Relaxed structures from a DFT study of CH on S's site in free-standing monolayer 2H-MoS2

They can include metastable forms and reference structures, such as a clean host or a free molecule. Learned potentials proposed many of the starting structures, and made any amorphous part.

A slab (CHMo36S71, charge -1), relaxed in r2SCAN+rVV10:
109
Lattice="19.0338 0 0 -9.5169 16.4837 0 0 0 19" pbc="T T F"
S 0.003 1.83 7.575
S 3.191 1.82 7.687
S 6.349 1.829 7.736
S 9.518 1.83 7.747
S 12.687 1.83 7.734
S 15.847 1.821 7.685
S -1.584 4.598 7.685
S 1.586 4.598 7.687
S 4.76 4.579 7.729
S 7.931 4.577 7.748
S 11.103 4.577 7.747
S 14.275 4.579 7.728
S -3.172 7.33 7.734
S 0.001 7.342 7.721
S 3.174 7.329 7.735
S 6.344 7.326 7.747
S 12.69 7.327 7.747
S -4.757 10.073 7.747
S -1.586 10.078 7.743
S 1.587 10.078 7.742
S 4.759 10.073 7.747
S 7.93 10.073 7.747
S 11.105 10.074 7.748
S -6.341 12.818 7.737
S -3.168 12.818 7.743
S 0 12.82 7.746
S 3.169 12.818 7.742
S 6.342 12.818 7.735
S 9.518 12.819 7.729
S -7.912 15.559 7.688
S -4.743 15.559 7.723
S -1.582 15.565 7.743
S 1.583 15.565 7.743
S 4.745 15.559 7.721
S 7.914 15.558 7.686
S 9.517 7.326 7.751
Mo 0.001 0.05 9.196
Mo -1.541 2.722 9.194
Mo 1.544 2.721 9.195
Mo 3.172 0 9.255
Mo 15.863 0 9.253
Mo 4.744 2.742 9.273
Mo 7.927 2.744 9.3
Mo 11.109 2.744 9.299
Mo 14.292 2.742 9.271
Mo -3.16 5.483 9.271
Mo 0 5.493 9.253
Mo 3.161 5.482 9.273
Mo 6.339 5.49 9.297
Mo 9.517 5.492 9.304
Mo 12.696 5.491 9.296
Mo -4.753 8.239 9.299
Mo -1.583 8.24 9.29
Mo 1.584 8.24 9.29
Mo 4.755 8.239 9.3
Mo 7.93 8.242 9.305
Mo 11.105 8.242 9.304
Mo -6.344 10.994 9.3
Mo -3.171 10.989 9.301
Mo 0.001 10.989 9.3
Mo 3.172 10.989 9.301
Mo 6.345 10.994 9.3
Mo 9.517 10.996 9.297
Mo -4.757 13.739 9.291
Mo -1.585 13.736 9.301
Mo 1.587 13.736 9.3
Mo 4.759 13.739 9.29
Mo -7.934 13.752 9.273
Mo 7.935 13.752 9.272
Mo -3.174 16.482 9.291
Mo 0.001 16.482 9.301
Mo 3.176 16.482 9.289
C 0.002 1.831 10.335
S 3.101 1.834 10.8
S 6.322 1.831 10.845
S 12.715 1.831 10.842
S 15.934 1.834 10.797
S -1.552 4.516 10.798
S 1.552 4.515 10.798
S 4.736 4.565 10.836
S 14.299 4.565 10.834
S -3.159 7.305 10.843
S 0.001 7.305 10.834
S 3.16 7.305 10.843
S -6.355 12.841 10.844
S 6.357 12.841 10.843
S 9.517 12.847 10.836
S -7.968 15.629 10.799
S -4.776 15.578 10.836
S 4.777 15.578 10.833
S 7.969 15.629 10.798
S 9.519 1.83 10.856
S 7.924 4.575 10.856
S 11.111 4.575 10.855
S 6.338 7.321 10.856
S 9.518 7.326 10.859
S 12.696 7.321 10.855
S -4.757 10.073 10.856
S -1.584 10.067 10.853
S 1.586 10.067 10.853
S 4.758 10.073 10.856
S 7.932 10.081 10.856
S 11.103 10.081 10.856
S -3.176 12.823 10.854
S 0.001 12.82 10.856
S 3.178 12.824 10.853
S -1.591 15.57 10.854
S 1.593 15.57 10.853
H 0.004 1.833 11.425

A slab (CHMo36S71, charge -1), relaxed in HSE06:
109
Lattice="18.902 0 0 -9.451 16.3696 0 0 0 19" pbc="T T F"
S 0.001 1.818 7.585
S 3.168 1.808 7.693
S 6.305 1.817 7.744
S 12.597 1.817 7.743
S 15.734 1.808 7.691
S 4.728 4.548 7.737
S 14.174 4.549 7.735
S -1.574 4.568 7.692
S 1.575 4.568 7.693
S -3.151 7.28 7.743
S 0 7.292 7.729
S 3.152 7.279 7.744
S -6.297 12.729 7.744
S 6.298 12.729 7.743
S 9.451 12.729 7.737
S 7.858 15.45 7.693
S -7.857 15.451 7.693
S -4.71 15.452 7.73
S 4.711 15.451 7.729
S 9.451 1.818 7.756
S 7.877 4.546 7.757
S 11.025 4.546 7.756
S 6.301 7.276 7.757
S 9.451 7.275 7.762
S 12.601 7.277 7.756
S -4.725 10.004 7.756
S -1.575 10.009 7.752
S 1.576 10.009 7.752
S 4.725 10.004 7.757
S 7.875 10.003 7.757
S 11.027 10.003 7.757
S -3.146 12.729 7.752
S 0 12.732 7.755
S 3.146 12.729 7.752
S -1.571 15.458 7.752
S 1.571 15.458 7.752
Mo 0.001 0.049 9.193
Mo -1.533 2.704 9.192
Mo 1.533 2.703 9.194
Mo 3.15 0.001 9.253
Mo 6.299 -0.001 9.291
Mo 9.451 -0.001 9.302
Mo 12.604 -0.001 9.289
Mo 15.753 0 9.251
Mo 4.711 2.724 9.272
Mo 7.872 2.726 9.301
Mo 11.031 2.726 9.3
Mo 14.192 2.725 9.27
Mo -3.14 5.445 9.27
Mo 3.14 5.445 9.272
Mo 0 5.455 9.252
Mo 6.295 5.453 9.298
Mo 9.451 5.455 9.306
Mo 12.607 5.453 9.297
Mo -4.721 8.182 9.3
Mo -1.573 8.183 9.29
Mo 1.573 8.183 9.29
Mo 4.722 8.182 9.301
Mo 7.875 8.185 9.307
Mo 11.028 8.186 9.306
Mo -6.301 10.918 9.301
Mo -3.149 10.913 9.302
Mo 0 10.913 9.302
Mo 3.15 10.913 9.302
Mo 6.301 10.918 9.301
Mo 9.451 10.92 9.298
Mo -4.725 13.644 9.291
Mo -1.575 13.641 9.302
Mo 1.575 13.641 9.301
Mo 4.726 13.644 9.29
Mo -7.88 13.656 9.272
Mo 7.88 13.656 9.272
C 0 1.819 10.328
S 3.08 1.821 10.789
S 6.276 1.819 10.836
S 9.452 1.818 10.848
S 12.626 1.819 10.834
S 15.822 1.821 10.787
S -1.542 4.485 10.788
S 1.541 4.485 10.789
S 4.702 4.534 10.828
S 7.868 4.543 10.849
S 11.034 4.543 10.848
S 14.2 4.534 10.826
S -3.138 7.254 10.834
S 0 7.253 10.825
S 3.138 7.254 10.835
S 6.294 7.27 10.849
S 12.609 7.27 10.848
S -4.725 10.003 10.848
S -1.574 9.996 10.846
S 1.575 9.997 10.846
S 4.725 10.004 10.848
S 7.877 10.012 10.849
S 11.026 10.012 10.849
S -3.155 12.736 10.846
S 0.001 12.732 10.85
S 3.156 12.736 10.846
S -6.313 12.753 10.836
S 6.313 12.753 10.835
S 9.451 12.759 10.828
S -7.913 15.52 10.789
S -4.744 15.471 10.826
S -1.581 15.463 10.846
S 1.582 15.463 10.846
S 4.745 15.471 10.825
S 7.913 15.52 10.788
S 9.451 7.275 10.853
H -0.004 1.82 11.415

A slab (CHMo36S71, charge -2, net moment 1 μB), relaxed in r2SCAN+rVV10:
109
Lattice="19.0338 0 0 -9.5169 16.4837 0 0 0 19" pbc="T T F"
S 0.001 1.831 7.576
S 3.191 1.821 7.692
S 6.35 1.83 7.749
S 12.685 1.831 7.748
S 15.845 1.82 7.692
S -1.586 4.599 7.691
S 1.587 4.599 7.692
S 4.763 4.58 7.74
S 14.275 4.58 7.741
S -3.172 7.33 7.749
S 0.002 7.344 7.733
S 3.174 7.331 7.749
S -6.341 12.818 7.749
S 6.343 12.816 7.748
S 9.518 12.818 7.741
S -7.912 15.557 7.691
S -4.741 15.559 7.733
S 4.745 15.559 7.734
S 7.914 15.558 7.692
S 9.519 1.832 7.764
S 7.932 4.578 7.765
S 11.103 4.577 7.765
S 6.345 7.326 7.765
S 9.519 7.326 7.771
S 12.689 7.328 7.764
S -4.757 10.073 7.764
S -1.587 10.079 7.759
S 1.588 10.077 7.76
S 4.76 10.074 7.764
S 7.93 10.073 7.765
S 11.105 10.072 7.764
S -3.167 12.816 7.759
S 0.002 12.821 7.763
S 3.169 12.818 7.759
S -1.581 15.566 7.76
S 1.583 15.565 7.759
Mo 0.001 0.052 9.196
Mo -1.54 2.721 9.196
Mo 1.541 2.72 9.196
Mo 3.17 0 9.259
Mo 6.341 -0.001 9.302
Mo 9.518 -0.001 9.316
Mo 12.694 0.001 9.302
Mo 15.866 0.002 9.259
Mo 4.741 2.743 9.281
Mo 7.927 2.744 9.314
Mo 11.11 2.744 9.314
Mo 14.294 2.74 9.281
Mo -3.157 5.481 9.28
Mo -0.001 5.491 9.259
Mo 3.16 5.481 9.281
Mo 6.337 5.49 9.31
Mo 9.518 5.492 9.321
Mo 12.698 5.491 9.31
Mo -4.753 8.237 9.314
Mo -1.582 8.239 9.301
Mo 1.585 8.238 9.302
Mo 4.754 8.239 9.314
Mo 7.93 8.242 9.321
Mo 11.106 8.243 9.321
Mo -6.345 10.995 9.314
Mo -3.171 10.989 9.315
Mo 0.001 10.988 9.315
Mo 3.173 10.989 9.316
Mo 6.347 10.996 9.314
Mo 9.519 10.997 9.31
Mo -4.758 13.741 9.302
Mo -1.586 13.736 9.315
Mo 1.588 13.737 9.315
Mo 4.762 13.739 9.302
Mo -7.934 13.756 9.28
Mo 7.935 13.755 9.281
C 0.001 1.831 10.334
S 3.096 1.834 10.801
S 15.939 1.833 10.801
S -1.55 4.511 10.802
S 1.551 4.51 10.801
S 4.734 4.564 10.844
S 14.304 4.564 10.843
S 0.002 7.3 10.842
S 9.519 12.852 10.843
S -7.97 15.632 10.802
S -4.779 15.581 10.842
S 4.783 15.581 10.841
S 7.972 15.633 10.802
S 6.318 1.831 10.852
S 9.52 1.832 10.867
S 12.717 1.832 10.853
S 7.922 4.575 10.868
S 11.114 4.574 10.868
S -3.157 7.301 10.852
S 3.159 7.302 10.852
S 6.337 7.319 10.868
S 9.519 7.326 10.873
S 12.697 7.321 10.868
S -4.757 10.073 10.867
S -1.585 10.065 10.864
S 1.586 10.064 10.864
S 4.761 10.074 10.868
S 7.932 10.084 10.868
S 11.103 10.082 10.868
S -6.358 12.845 10.852
S -3.178 12.824 10.864
S 0.002 12.821 10.869
S 3.18 12.826 10.865
S 6.36 12.843 10.853
S -1.594 15.572 10.864
S 1.595 15.571 10.864
H 0.002 1.832 11.424

A slab (CHMo36S71, charge -2, net moment 1 μB), relaxed in r2SCAN+rVV10:
109
Lattice="19.0338 0 0 -9.5169 16.4837 0 0 0 19" pbc="T T F"
S 0.001 1.831 7.576
S 3.19 1.821 7.692
S 6.35 1.83 7.747
S 12.685 1.831 7.746
S 15.846 1.82 7.692
S -1.585 4.599 7.691
S 1.587 4.598 7.692
S 4.762 4.58 7.739
S 14.275 4.58 7.739
S -3.172 7.329 7.747
S 0.002 7.344 7.731
S 3.174 7.33 7.747
S -6.341 12.818 7.747
S 6.343 12.817 7.747
S 9.518 12.819 7.74
S -7.912 15.557 7.691
S -4.742 15.56 7.732
S 4.745 15.56 7.732
S 7.914 15.558 7.691
S 9.519 1.832 7.762
S 7.931 4.578 7.763
S 11.104 4.577 7.763
S 6.346 7.326 7.762
S 9.519 7.327 7.768
S 12.69 7.327 7.762
S -4.757 10.074 7.762
S -1.587 10.078 7.757
S 1.588 10.077 7.757
S 4.761 10.075 7.762
S 7.931 10.073 7.762
S 11.105 10.072 7.762
S -3.167 12.817 7.757
S 0.002 12.822 7.761
S 3.169 12.818 7.757
S -1.582 15.566 7.757
S 1.584 15.565 7.757
Mo 0.001 0.051 9.196
Mo -1.54 2.721 9.196
Mo 1.541 2.721 9.196
Mo 3.169 0 9.258
Mo 6.341 0 9.3
Mo 9.518 -0.001 9.313
Mo 12.694 0.001 9.3
Mo 15.866 0.001 9.258
Mo 4.742 2.743 9.28
Mo 7.927 2.744 9.312
Mo 11.11 2.744 9.312
Mo 14.294 2.741 9.28
Mo -3.157 5.481 9.279
Mo 0 5.491 9.258
Mo 3.161 5.481 9.28
Mo 6.337 5.49 9.308
Mo 9.518 5.493 9.318
Mo 12.698 5.491 9.308
Mo -4.753 8.238 9.312
Mo -1.581 8.239 9.3
Mo 1.584 8.238 9.3
Mo 4.754 8.239 9.312
Mo 7.93 8.243 9.318
Mo 11.106 8.243 9.318
Mo -6.345 10.995 9.312
Mo -3.171 10.989 9.313
Mo 0.001 10.989 9.313
Mo 3.173 10.99 9.313
Mo 6.347 10.996 9.312
Mo 9.519 10.997 9.308
Mo -4.758 13.741 9.3
Mo -1.586 13.736 9.313
Mo 1.588 13.737 9.313
Mo 4.762 13.739 9.3
Mo -7.933 13.756 9.279
Mo 7.935 13.755 9.28
C 0.001 1.832 10.334
S 3.097 1.834 10.801
S 15.939 1.833 10.801
S -1.55 4.512 10.801
S 1.551 4.511 10.801
S 4.734 4.564 10.843
S 14.303 4.564 10.842
S 0.002 7.301 10.84
S 9.519 12.852 10.841
S -7.97 15.632 10.802
S -4.779 15.581 10.84
S 4.782 15.581 10.84
S 7.971 15.632 10.802
S 6.319 1.831 10.851
S 9.519 1.832 10.865
S 12.717 1.832 10.852
S 7.922 4.575 10.865
S 11.114 4.574 10.865
S -3.157 7.301 10.85
S 3.159 7.303 10.851
S 6.338 7.319 10.865
S 9.519 7.327 10.871
S 12.697 7.321 10.866
S -4.757 10.074 10.865
S -1.585 10.065 10.862
S 1.587 10.064 10.862
S 4.761 10.075 10.865
S 7.932 10.083 10.865
S 11.103 10.082 10.866
S -6.358 12.845 10.851
S -3.178 12.824 10.862
S 0.002 12.821 10.866
S 3.179 12.825 10.862
S 6.36 12.843 10.851
S -1.593 15.571 10.862
S 1.595 15.57 10.862
H 0.001 1.832 11.424

A slab (CHMo36S71, charge +1), relaxed in HSE06:
109
Lattice="18.902 0 0 -9.451 16.3696 0 0 0 19" pbc="T T F"
S -0.002 1.817 7.592
S 3.17 1.824 7.675
S 6.312 1.82 7.726
S 9.449 1.819 7.742
S 12.597 1.822 7.737
S 15.748 1.808 7.71
S 11.024 4.545 7.744
S 14.164 4.547 7.721
S -1.578 4.582 7.664
S 1.59 4.562 7.674
S 4.731 4.55 7.726
S 7.878 4.551 7.742
S -3.152 7.28 7.728
S 0.003 7.289 7.715
S 3.157 7.285 7.726
S 6.305 7.276 7.742
S 9.447 7.273 7.745
S 12.597 7.28 7.737
S -4.727 10.002 7.735
S -1.573 10.012 7.73
S 1.582 10.007 7.736
S 4.725 10.001 7.743
S 7.874 10.003 7.744
S 11.028 9.997 7.737
S -6.298 12.728 7.728
S -3.141 12.729 7.73
S 0.001 12.732 7.739
S 3.15 12.732 7.743
S 6.302 12.726 7.737
S 9.445 12.72 7.721
S -7.846 15.44 7.664
S 4.703 15.447 7.725
S -4.712 15.455 7.714
S -1.569 15.464 7.736
S 1.575 15.459 7.743
S 7.864 15.462 7.71
Mo 0.056 0.032 9.197
Mo 3.138 0.01 9.234
Mo 1.534 2.705 9.179
Mo -1.519 2.761 9.197
Mo 0.004 5.439 9.234
Mo 6.297 0.004 9.275
Mo 9.453 0.001 9.29
Mo 12.606 0.006 9.287
Mo 4.719 2.718 9.259
Mo 7.871 2.731 9.289
Mo 11.023 2.725 9.291
Mo 14.196 2.729 9.269
Mo 15.752 5.436 9.256
Mo 3.139 5.455 9.259
Mo 6.297 5.455 9.285
Mo 9.453 5.455 9.294
Mo 12.606 5.462 9.284
Mo -4.723 8.181 9.282
Mo -1.571 8.191 9.272
Mo 1.577 8.179 9.275
Mo 4.726 8.179 9.289
Mo 7.876 8.187 9.294
Mo 11.023 8.183 9.291
Mo -6.302 10.917 9.282
Mo -3.151 10.912 9.282
Mo 0.003 10.91 9.285
Mo 3.152 10.915 9.291
Mo 6.297 10.912 9.291
Mo 9.458 10.914 9.284
Mo -4.718 13.641 9.272
Mo -1.575 13.645 9.285
Mo 1.571 13.639 9.291
Mo 4.733 13.641 9.287
Mo 7.886 13.657 9.269
Mo 11.01 13.652 9.256
Mo 6.273 16.354 9.263
C -0.028 1.802 10.321
S 3.083 1.826 10.778
S 6.282 1.818 10.827
S 9.446 1.819 10.84
S 12.619 1.827 10.831
S 15.822 1.826 10.78
S -1.544 4.515 10.793
S 1.548 4.485 10.778
S 4.704 4.535 10.814
S 7.87 4.548 10.84
S 11.033 4.546 10.837
S 14.189 4.543 10.82
S -0.001 7.248 10.806
S -3.137 7.258 10.814
S 3.141 7.26 10.827
S 6.299 7.269 10.84
S 9.45 7.274 10.843
S 12.606 7.277 10.836
S -4.726 10.003 10.831
S -1.574 10 10.83
S 1.576 9.994 10.832
S 4.723 9.999 10.84
S 7.879 10.01 10.838
S 11.031 10.007 10.836
S -3.152 12.734 10.83
S -0.005 12.729 10.837
S 3.153 12.734 10.838
S 6.317 12.743 10.831
S 9.454 12.745 10.82
S -6.309 12.751 10.814
S -7.888 15.503 10.793
S -4.749 15.473 10.806
S -1.583 15.465 10.832
S 1.578 15.461 10.838
S 4.726 15.46 10.834
S 7.917 15.517 10.78
H -0.075 1.775 11.408

A slab (CHMo36S71, charge +1), relaxed in rev-vdW-DF2:
109
Lattice="19.0201 0 0 -9.5101 16.4719 0 0 0 19" pbc="T T F"
S -0.005 1.827 7.563
S 3.189 1.832 7.657
S 6.351 1.83 7.709
S 9.507 1.83 7.726
S 12.675 1.833 7.718
S 15.843 1.82 7.683
S -1.588 4.606 7.653
S 1.597 4.592 7.656
S 4.758 4.577 7.708
S 7.927 4.579 7.725
S 11.095 4.573 7.727
S 14.254 4.575 7.705
S -3.17 7.325 7.713
S 0 7.335 7.697
S 3.175 7.331 7.709
S 6.344 7.321 7.725
S 9.506 7.318 7.729
S 12.677 7.326 7.723
S -4.757 10.065 7.721
S -1.584 10.076 7.715
S 1.591 10.069 7.719
S 4.753 10.064 7.726
S 7.923 10.067 7.727
S 11.098 10.061 7.723
S -6.337 12.809 7.712
S -3.161 12.808 7.715
S -0.001 12.811 7.722
S 3.168 12.812 7.725
S 6.34 12.805 7.719
S 9.504 12.802 7.705
S -7.899 15.538 7.653
S -4.742 15.55 7.696
S 4.735 15.545 7.707
S -1.579 15.56 7.719
S 1.585 15.554 7.725
S 7.911 15.555 7.683
Mo 0.037 0.039 9.194
Mo 3.163 0.012 9.237
Mo 1.537 2.719 9.179
Mo -1.533 2.759 9.194
Mo 0.007 5.477 9.237
Mo 6.333 0.001 9.278
Mo 12.683 0.007 9.287
Mo 4.748 2.734 9.261
Mo 7.92 2.749 9.292
Mo 11.091 2.741 9.294
Mo 14.286 2.741 9.27
Mo 3.157 5.49 9.261
Mo 6.333 5.487 9.288
Mo 9.513 5.487 9.298
Mo 12.684 5.496 9.288
Mo 15.851 5.471 9.26
Mo -4.749 8.232 9.288
Mo -1.581 8.244 9.277
Mo 1.582 8.23 9.279
Mo 4.756 8.229 9.292
Mo 7.924 8.241 9.298
Mo 11.09 8.233 9.296
Mo -6.341 10.989 9.288
Mo -3.172 10.98 9.288
Mo 0.005 10.978 9.289
Mo 3.171 10.986 9.293
Mo 6.334 10.98 9.294
Mo 9.517 10.982 9.288
Mo -4.746 13.726 9.277
Mo -1.585 13.732 9.289
Mo 1.58 13.723 9.294
Mo 4.762 13.725 9.288
Mo 7.932 13.747 9.269
Mo 11.079 13.737 9.26
Mo 0.004 16.47 9.293
Mo 6.323 16.462 9.259
C -0.017 1.82 10.339
S 3.099 1.838 10.799
S 6.32 1.829 10.849
S 15.924 1.836 10.802
S -1.552 4.533 10.808
S 1.557 4.511 10.799
S 4.73 4.561 10.836
S 14.28 4.567 10.842
S -3.155 7.302 10.84
S -0.001 7.293 10.831
S 3.159 7.304 10.849
S -6.349 12.834 10.84
S 9.51 12.828 10.842
S -7.945 15.606 10.808
S -4.779 15.569 10.832
S 4.761 15.56 10.85
S 7.967 15.618 10.802
S 9.504 1.829 10.863
S 12.7 1.837 10.852
S 7.917 4.576 10.863
S 11.103 4.573 10.861
S 6.337 7.314 10.863
S 9.507 7.319 10.867
S 12.686 7.322 10.861
S -4.756 10.065 10.857
S -1.583 10.064 10.855
S 1.586 10.056 10.856
S 4.751 10.062 10.863
S 7.927 10.075 10.862
S 11.099 10.07 10.861
S -3.171 12.814 10.855
S -0.005 12.808 10.86
S 3.173 12.816 10.861
S 6.356 12.825 10.852
S -1.593 15.563 10.856
S 1.59 15.557 10.86
H -0.047 1.802 11.437

A slab (CHMo36S71, net moment 1 μB), relaxed in rev-vdW-DF2:
109
Lattice="19.0201 0 0 -9.5101 16.4719 0 0 0 19" pbc="T T F"
S -0.004 1.829 7.562
S 3.188 1.826 7.655
S 6.348 1.829 7.709
S 9.51 1.83 7.725
S 12.677 1.831 7.717
S 15.84 1.821 7.676
S -1.588 4.601 7.656
S 1.59 4.593 7.656
S 4.758 4.577 7.705
S 7.927 4.577 7.724
S 11.095 4.574 7.727
S 14.258 4.576 7.706
S -3.172 7.325 7.712
S 0 7.336 7.697
S 3.173 7.328 7.709
S 6.342 7.322 7.724
S 9.508 7.32 7.73
S 12.678 7.323 7.724
S -4.756 10.065 7.723
S -1.584 10.073 7.717
S 1.588 10.071 7.72
S 4.755 10.066 7.725
S 7.923 10.066 7.726
S 11.097 10.063 7.724
S -6.337 12.808 7.711
S -3.163 12.808 7.717
S 0.001 12.812 7.723
S 3.169 12.812 7.724
S 6.339 12.808 7.716
S 9.507 12.805 7.705
S -7.904 15.541 7.654
S -4.742 15.549 7.696
S 4.74 15.548 7.703
S -1.579 15.557 7.719
S 1.585 15.555 7.724
S 7.911 15.552 7.675
Mo 0.022 0.044 9.191
Mo 3.162 0.002 9.237
Mo -1.536 2.742 9.193
Mo 1.546 2.722 9.179
Mo -0.002 5.483 9.238
Mo 6.337 0.001 9.277
Mo 9.512 0 9.292
Mo 12.685 0.002 9.285
Mo 4.741 2.737 9.259
Mo 7.92 2.744 9.29
Mo 11.097 2.742 9.293
Mo 14.282 2.744 9.268
Mo -3.162 5.476 9.261
Mo 3.156 5.482 9.259
Mo 6.335 5.488 9.286
Mo 9.511 5.489 9.296
Mo 12.685 5.491 9.288
Mo -4.751 8.233 9.289
Mo -1.582 8.238 9.278
Mo 1.584 8.232 9.278
Mo 4.752 8.232 9.29
Mo 7.924 8.237 9.296
Mo 11.094 8.235 9.296
Mo -6.341 10.986 9.288
Mo -3.17 10.981 9.289
Mo 0.002 10.98 9.289
Mo 3.171 10.983 9.292
Mo 6.338 10.984 9.292
Mo 9.513 10.985 9.287
Mo -7.934 13.741 9.26
Mo -4.752 13.728 9.277
Mo -1.585 13.728 9.289
Mo 1.584 13.726 9.293
Mo 4.76 13.73 9.285
Mo 7.932 13.742 9.267
Mo 6.332 16.467 9.253
C -0.013 1.821 10.339
S 3.098 1.834 10.795
S 6.317 1.829 10.845
S 15.923 1.836 10.803
S -1.552 4.526 10.808
S 1.553 4.51 10.796
S 4.731 4.561 10.834
S 14.284 4.566 10.842
S -3.157 7.301 10.843
S -0.001 7.295 10.832
S 3.158 7.301 10.846
S -6.351 12.833 10.842
S 9.512 12.833 10.841
S -7.952 15.61 10.806
S -4.778 15.569 10.831
S 4.769 15.565 10.847
S 7.967 15.618 10.802
S 9.507 1.829 10.86
S 12.702 1.834 10.851
S 7.917 4.573 10.859
S 11.102 4.573 10.86
S 6.334 7.315 10.859
S 9.509 7.32 10.865
S 12.686 7.319 10.86
S -4.755 10.066 10.857
S -1.584 10.061 10.855
S 1.585 10.057 10.855
S 4.753 10.064 10.86
S 7.927 10.074 10.86
S 11.097 10.073 10.86
S -3.174 12.815 10.854
S -0.002 12.81 10.859
S 3.175 12.816 10.858
S 6.355 12.829 10.85
S -1.593 15.561 10.854
S 1.591 15.559 10.858
H -0.013 1.819 11.438
